Relaxed structures: P63/mmc WSe2(0001) on P63mc CdSe(0001)A

7 cells of WSe2(0001) on 4 of CdSe(0001)A, with [1-540] along [11-20]; the film is strained by −0.8% and −0.8% in the plane and +0.8% along its normal. The learned potential PET-MAD placed the film on the substrate, for up to three pairs of terminations. DFT then relaxed up to 6 Å on each side of the interface, with the rest of the substrate held and the rest of the film rigid, and the same atoms of each slab alone.

The strained slab of P63/mmc WSe2(0001) alone (56 Se and 28 W atoms), relaxed in r2SCAN+rVV10:
84
Lattice="8.6569 0 0 -4.3285 7.4971 0 0 0 38.4" pbc="T T F"
Se 8.384 0.316 7.586
Se 2.819 1.387 7.586
Se 5.911 2.458 7.586
Se 0.346 3.529 7.586
Se 3.437 4.6 7.586
Se -2.128 5.671 7.586
Se 0.964 6.742 7.586
W 4.673 1.03 9.26
W -0.892 2.101 9.26
W 2.2 3.172 9.26
W 5.291 4.243 9.26
W -0.274 5.314 9.26
W 2.818 6.385 9.26
W -2.747 7.456 9.26
Se 8.384 0.316 10.936
Se 2.819 1.387 10.936
Se 5.911 2.458 10.936
Se 0.346 3.529 10.936
Se 3.437 4.6 10.936
Se -2.128 5.671 10.936
Se 0.964 6.742 10.936
Se 4.672 1.021 14.227
Se -0.893 2.092 14.227
Se 2.199 3.163 14.227
Se 5.291 4.234 14.227
Se -0.275 5.305 14.227
Se 2.817 6.376 14.227
Se -2.748 7.447 14.227
W 8.382 0.307 15.903
W 2.817 1.378 15.903
W 5.908 2.449 15.903
W 0.343 3.52 15.903
W 3.435 4.591 15.903
W -2.13 5.662 15.903
W 0.962 6.734 15.903
Se 4.673 1.022 17.579
Se -0.893 2.092 17.579
Se 2.199 3.163 17.579
Se 5.291 4.235 17.579
Se -0.274 5.306 17.579
Se 2.817 6.377 17.579
Se -2.748 7.448 17.579
Se 8.379 0.317 20.819
Se 2.813 1.388 20.819
Se 5.905 2.459 20.819
Se 0.34 3.53 20.819
Se 3.432 4.601 20.819
Se -2.133 5.672 20.819
Se 0.958 6.743 20.819
W 4.669 1.031 22.495
W -0.896 2.102 22.495
W 2.196 3.173 22.495
W 5.287 4.244 22.495
W -0.278 5.315 22.495
W 2.814 6.386 22.495
W -2.751 7.457 22.495
Se 8.38 0.317 24.171
Se 2.814 1.388 24.171
Se 5.906 2.459 24.171
Se 0.341 3.53 24.171
Se 3.433 4.601 24.171
Se -2.132 5.672 24.171
Se 0.959 6.743 24.171
Se 4.67 1.024 27.485
Se -0.895 2.095 27.485
Se 2.197 3.166 27.485
Se 5.289 4.237 27.485
Se -0.276 5.308 27.485
Se 2.815 6.379 27.485
Se -2.75 7.45 27.485
W 8.38 0.311 29.155
W 2.815 1.382 29.155
W 5.907 2.453 29.155
W 0.341 3.524 29.155
W 3.433 4.595 29.155
W -2.132 5.666 29.155
W 0.96 6.737 29.155
Se 4.673 1.025 30.829
Se -0.892 2.096 30.829
Se 2.2 3.167 30.829
Se 5.291 4.238 30.829
Se -0.274 5.309 30.829
Se 2.818 6.38 30.829
Se -2.747 7.451 30.829

The interface (28 Cd, 84 Se and 28 W atoms), relaxed in r2SCAN+rVV10:
140
Lattice="8.6569 0 0 -4.3285 7.4971 0 0 0 64" pbc="T T F"
Se 2.164 1.189 7.164
Se -0.056 5.033 7.167
Se 4.388 5.036 7.168
Cd 0.44 2.755 8.248
Cd 3.894 2.754 8.243
Cd 2.164 5.75 8.241
Cd -2.161 6.254 8.253
Se -0.002 2.505 10.841
Se 4.327 2.504 10.839
Se 2.164 6.253 10.836
Se -2.165 6.254 10.911
Cd 2.163 1.253 11.731
Cd 6.491 1.254 11.724
Cd -0.002 5.006 11.73
Cd 4.331 5.004 11.73
Se 2.164 1.25 14.38
Se 6.493 1.25 14.38
Se 0 4.998 14.38
Se 4.329 4.998 14.38
Cd 0 2.499 15.252
Cd 4.329 2.499 15.252
Cd -2.164 6.248 15.252
Cd 2.164 6.248 15.252
Se 0 2.499 17.904
Se 4.329 2.499 17.904
Se -2.164 6.248 17.904
Se 2.164 6.248 17.904
Cd 2.164 1.25 18.776
Cd 6.493 1.25 18.776
Cd 0 4.998 18.776
Cd 4.329 4.998 18.776
Se 2.164 1.25 21.428
Se 6.493 1.25 21.428
Se 0 4.998 21.428
Se 4.329 4.998 21.428
Cd 0 2.499 22.3
Cd 4.329 2.499 22.3
Cd -2.164 6.248 22.3
Cd 2.164 6.248 22.3
Se 0 2.499 24.953
Se 4.329 2.499 24.953
Se -2.164 6.248 24.953
Se 2.164 6.248 24.953
Cd 2.162 1.271 25.733
Cd 0.016 4.99 25.72
Cd 4.309 4.988 25.738
Cd 6.487 1.252 26.105
Se 2.16 1.271 28.346
Se -0.013 4.977 28.328
Se 4.291 5.022 28.351
Cd -2.173 6.255 28.549
Se 6.465 1.26 28.942
Cd 2.119 6.054 29.547
Cd 0.159 2.588 29.551
Cd 4.133 2.633 29.557
Se 2.128 3.763 30.992
Se -0.395 0.923 33.591
Se 2.7 1.971 33.614
Se 5.781 3.068 33.591
Se 0.2 4.14 33.61
Se 3.327 5.224 33.613
Se -2.254 6.278 33.605
Se 0.835 7.345 33.592
W 3.317 0.198 35.288
W 6.404 1.279 35.264
W 0.839 2.353 35.269
W 3.927 3.421 35.27
W -1.644 4.493 35.285
W 1.461 5.562 35.27
W 4.555 6.644 35.287
Se -0.403 0.934 36.949
Se 5.777 3.056 36.949
Se 2.692 1.994 36.952
Se 0.22 4.136 36.951
Se 3.311 5.206 36.953
Se -2.254 6.276 36.965
Se 0.849 7.347 36.95
Se 3.309 0.219 40.195
Se 6.401 1.29 40.195
Se 0.836 2.361 40.195
Se 3.927 3.432 40.195
Se -1.638 4.503 40.195
Se 1.454 5.574 40.195
Se 4.546 6.645 40.195
W -0.402 0.933 41.871
W 2.69 2.004 41.871
W 5.782 3.075 41.871
W 0.216 4.146 41.871
W 3.308 5.217 41.871
W -2.257 6.288 41.871
W 0.835 7.359 41.871
Se 3.308 0.22 43.547
Se 6.4 1.291 43.547
Se 0.835 2.362 43.547
Se 3.927 3.433 43.547
Se -1.639 4.504 43.547
Se 1.453 5.575 43.547
Se 4.545 6.646 43.547
Se -0.412 0.935 46.787
Se 2.68 2.006 46.787
Se 5.772 3.077 46.787
Se 0.206 4.148 46.787
Se 3.298 5.219 46.787
Se -2.267 6.29 46.787
Se 0.825 7.361 46.787
W 3.298 0.222 48.463
W 6.39 1.293 48.463
W 0.825 2.364 48.463
W 3.917 3.435 48.463
W -1.649 4.506 48.463
W 1.443 5.577 48.463
W 4.535 6.648 48.463
Se -0.411 0.936 50.139
Se 2.681 2.007 50.139
Se 5.772 3.078 50.139
Se 0.207 4.149 50.139
Se 3.299 5.22 50.139
Se -2.266 6.291 50.139
Se 0.825 7.362 50.139
Se 3.305 0.219 53.453
Se 6.397 1.29 53.453
Se 0.832 2.361 53.453
Se 3.924 3.432 53.453
Se -1.641 4.503 53.453
Se 1.45 5.574 53.453
Se 4.542 6.645 53.453
W -0.406 0.933 55.123
W 2.686 2.004 55.123
W 5.777 3.075 55.123
W 0.212 4.146 55.123
W 3.304 5.217 55.123
W -2.261 6.288 55.123
W 0.83 7.359 55.123
Se 3.306 0.222 56.797
Se 6.397 1.293 56.797
Se 0.832 2.364 56.797
Se 3.924 3.435 56.797
Se -1.641 4.506 56.797
Se 1.451 5.577 56.797
Se 4.542 6.648 56.797
